Relaxed structures: I-42m V3S(110) on Pm-3m LaMg(110)

3 cells of V3S(110) on 4 of LaMg(110), with [1-11] along [1-11]; the film is strained by +1.2% and −2.4% in the plane and +0.3% along its normal. The learned potential PET-MAD placed the film on the substrate, for up to three pairs of terminations. DFT then relaxed up to 6 Å on each side of the interface, with the rest of the substrate held and the rest of the film rigid, and the same atoms of each slab alone.

The interface (20 La, 20 Mg, 24 S and 72 V atoms), relaxed in r2SCAN+rVV10:
136
Lattice="3.9634 5.6052 0 -11.8903 5.6052 0 0 0 38.4" pbc="T T F"
Mg -1.983 2.794 6.793
La -7.928 5.597 6.786
La -3.965 5.597 6.786
La -0.001 5.597 6.786
Mg -9.91 8.399 6.793
Mg -5.946 8.399 6.793
Mg -1.983 8.399 6.793
La -7.928 11.202 6.786
La -3.965 2.804 9.502
La -0.001 2.804 9.502
Mg -9.905 5.608 9.47
Mg -5.942 5.608 9.47
Mg -1.978 5.608 9.47
Mg 1.985 5.608 9.47
La -7.928 8.409 9.502
La -3.965 8.409 9.502
La 0 0 12.284
Mg -5.945 2.803 12.284
Mg -1.982 2.803 12.284
Mg 1.982 2.803 12.284
La -7.927 5.605 12.284
La -3.963 5.605 12.284
La 0 5.605 12.284
Mg -5.945 8.408 12.284
Mg 2.022 5.768 14.946
La -3.916 2.947 15.014
La 0.114 2.926 15.018
Mg -9.941 5.643 15.031
Mg -1.924 5.724 15.119
La -4.137 8.351 15.107
La -7.991 8.457 15.154
Mg -6.125 5.549 15.292
Mg -5.99 2.89 17.668
Mg -1.778 3.113 17.731
La 0.143 5.952 17.814
La -0.262 0.246 17.873
La -3.778 5.588 18.041
La -8.317 5.141 18.103
Mg -6.251 7.95 18.081
Mg -9.852 8.428 18.209
V -3.741 8.043 20.177
V -1.08 4.284 20.264
V -2.423 2.178 20.353
V -5.227 2.98 20.364
V 1.4 4.853 20.441
V -5.139 5.886 20.425
V -10.316 6.188 20.351
V -7.687 9.648 20.368
V -7.84 6.766 20.473
S -0.736 0.561 20.745
S -3.374 4.308 20.675
S -6.962 4.57 20.668
S -0.31 6.45 20.705
S -5.987 8.066 20.746
S -9.535 8.337 20.814
V 0.114 2.599 21.402
V -2.532 6.346 21.375
V -9.114 4.485 21.47
V -1.942 1.075 22.73
V -4.347 2.158 22.693
V -6.775 3.213 22.696
V -2.118 3.711 22.701
V 2.271 4.047 22.741
V -4.552 4.789 22.691
V -0.178 5.089 22.713
V -11.369 5.584 22.737
V -6.976 5.864 22.706
V -4.748 7.43 22.724
V -7.217 8.526 22.712
V -9.415 6.944 22.77
V 0.101 2.631 23.905
V -9.137 4.482 23.924
V -2.534 6.362 23.895
S -3.363 4.311 24.634
S -6.92 4.585 24.633
S -0.325 6.468 24.627
S -6.008 8.037 24.644
S -0.725 0.577 24.655
S -9.585 8.341 24.661
V -2.404 2.187 25.083
V -5.242 2.969 25.08
V 1.351 4.852 25.089
V -5.04 5.911 25.082
V -7.887 6.707 25.085
V -7.683 9.65 25.085
V -1.182 4.456 25.39
V -10.43 6.324 25.39
V -3.824 8.193 25.39
V 0.133 2.578 26.708
V -9.115 4.446 26.708
V -2.509 6.315 26.708
V -3.724 4.044 26.994
V -6.589 4.844 26.989
V 2.882 5.912 26.994
V 0.017 6.713 26.989
V -6.367 7.78 26.994
V -9.231 8.581 26.989
S -2.052 2.437 27.412
S -5.627 2.728 27.408
S 0.979 4.597 27.408
S -4.694 6.174 27.412
S -8.27 6.465 27.408
S -7.336 9.911 27.412
V -1.242 4.513 28.137
V -10.49 6.381 28.137
V -3.884 8.249 28.137
V -5.677 3.984 29.348
V 0.929 5.852 29.348
V -8.319 7.721 29.348
V -0.84 1.863 29.355
V -3.221 2.913 29.351
V 1.125 3.257 29.357
V -8.123 5.125 29.357
V -3.483 5.6 29.355
V -5.864 6.65 29.351
V -1.517 6.994 29.357
V -6.125 9.337 29.355
V -8.506 10.387 29.351
V -1.206 4.466 30.593
V -10.454 6.334 30.593
V -3.849 8.203 30.593
V -3.771 4.025 31.422
V -6.539 4.872 31.42
V 2.835 5.894 31.422
V 0.067 6.74 31.42
V -6.413 7.762 31.422
V -9.181 8.609 31.42
S -2.037 2.49 31.588
S -5.67 2.724 31.582
S 0.936 4.592 31.582
S -4.679 6.227 31.588
S -8.312 6.461 31.582
S -7.321 9.964 31.588
V 0.241 2.421 31.716
V -9.007 4.29 31.716
V -2.401 6.158 31.716

The strained slab of I-42m V3S(110) alone (24 S and 72 V atoms), relaxed in r2SCAN+rVV10:
96
Lattice="3.9634 5.6052 0 -11.8903 5.6052 0 0 0 25.6" pbc="T T F"
V -1.103 4.258 7.184
S -7.015 4.558 7.191
V -10.351 6.126 7.184
S -0.409 6.426 7.19
V -3.746 7.995 7.184
S -9.657 8.295 7.189
V -2.456 2.07 7.323
V -5.239 2.95 7.258
V 1.366 4.819 7.256
V -5.098 5.807 7.322
V -7.882 6.687 7.258
V -7.741 9.543 7.322
S -0.735 0.531 7.354
S -3.378 4.269 7.352
S -6.02 8.005 7.352
V 0.09 2.565 8.195
V -9.158 4.433 8.195
V -2.552 6.302 8.195
V -4.396 2.129 9.399
V -6.822 3.223 9.446
V 2.21 3.998 9.399
V -0.216 5.092 9.446
V -7.038 5.865 9.399
V -9.464 6.961 9.446
V -1.943 1.038 9.464
V -2.147 3.703 9.487
V -4.585 4.775 9.463
V -11.394 5.571 9.487
V -4.789 7.439 9.487
V -7.228 8.512 9.463
V 0.088 2.636 10.675
V -9.16 4.504 10.675
V -2.554 6.373 10.675
S -0.736 0.601 11.414
S -3.378 4.338 11.414
S -6.941 4.609 11.37
S -0.335 6.478 11.37
S -6.021 8.075 11.414
S -9.583 8.346 11.37
V -2.425 2.198 11.845
V -5.265 2.983 11.829
V 1.341 4.852 11.829
V -5.067 5.935 11.845
V -7.907 6.72 11.829
V -7.71 9.671 11.845
V -1.195 4.472 12.146
V -10.443 6.341 12.146
V -3.837 8.209 12.146
V 0.12 2.594 13.465
V -9.128 4.463 13.465
V -2.522 6.331 13.465
V -6.602 4.861 13.745
V 0.004 6.729 13.745
V -9.245 8.598 13.745
V -3.737 4.06 13.751
V 2.868 5.928 13.751
V -6.38 7.797 13.751
S -2.065 2.454 14.168
S -5.64 2.745 14.165
S 0.965 4.613 14.165
S -4.707 6.191 14.168
S -8.283 6.482 14.165
S -7.35 9.928 14.168
V -1.255 4.529 14.894
V -10.503 6.397 14.894
V -3.897 8.266 14.894
V -0.854 1.88 16.112
V -3.234 2.929 16.108
V 1.112 3.273 16.113
V -5.69 4 16.105
V 3.371 4.798 16.108
V -8.136 5.142 16.113
V -3.496 5.616 16.112
V 0.916 5.869 16.105
V -5.877 6.666 16.108
V -1.53 7.01 16.113
V -8.333 7.737 16.105
V -6.138 9.353 16.112
V -1.219 4.483 17.35
V -10.467 6.351 17.35
V -3.862 8.219 17.35
V -3.784 4.042 18.179
V -6.552 4.888 18.176
V 2.822 5.91 18.179
V 0.054 6.757 18.176
V -6.426 7.778 18.179
V -9.194 8.625 18.176
S -2.05 2.507 18.345
S -5.683 2.74 18.339
S 0.922 4.609 18.339
S -4.692 6.243 18.345
S -8.326 6.477 18.339
S -7.334 9.98 18.345
V 0.228 2.438 18.473
V -9.02 4.306 18.473
V -2.414 6.175 18.473
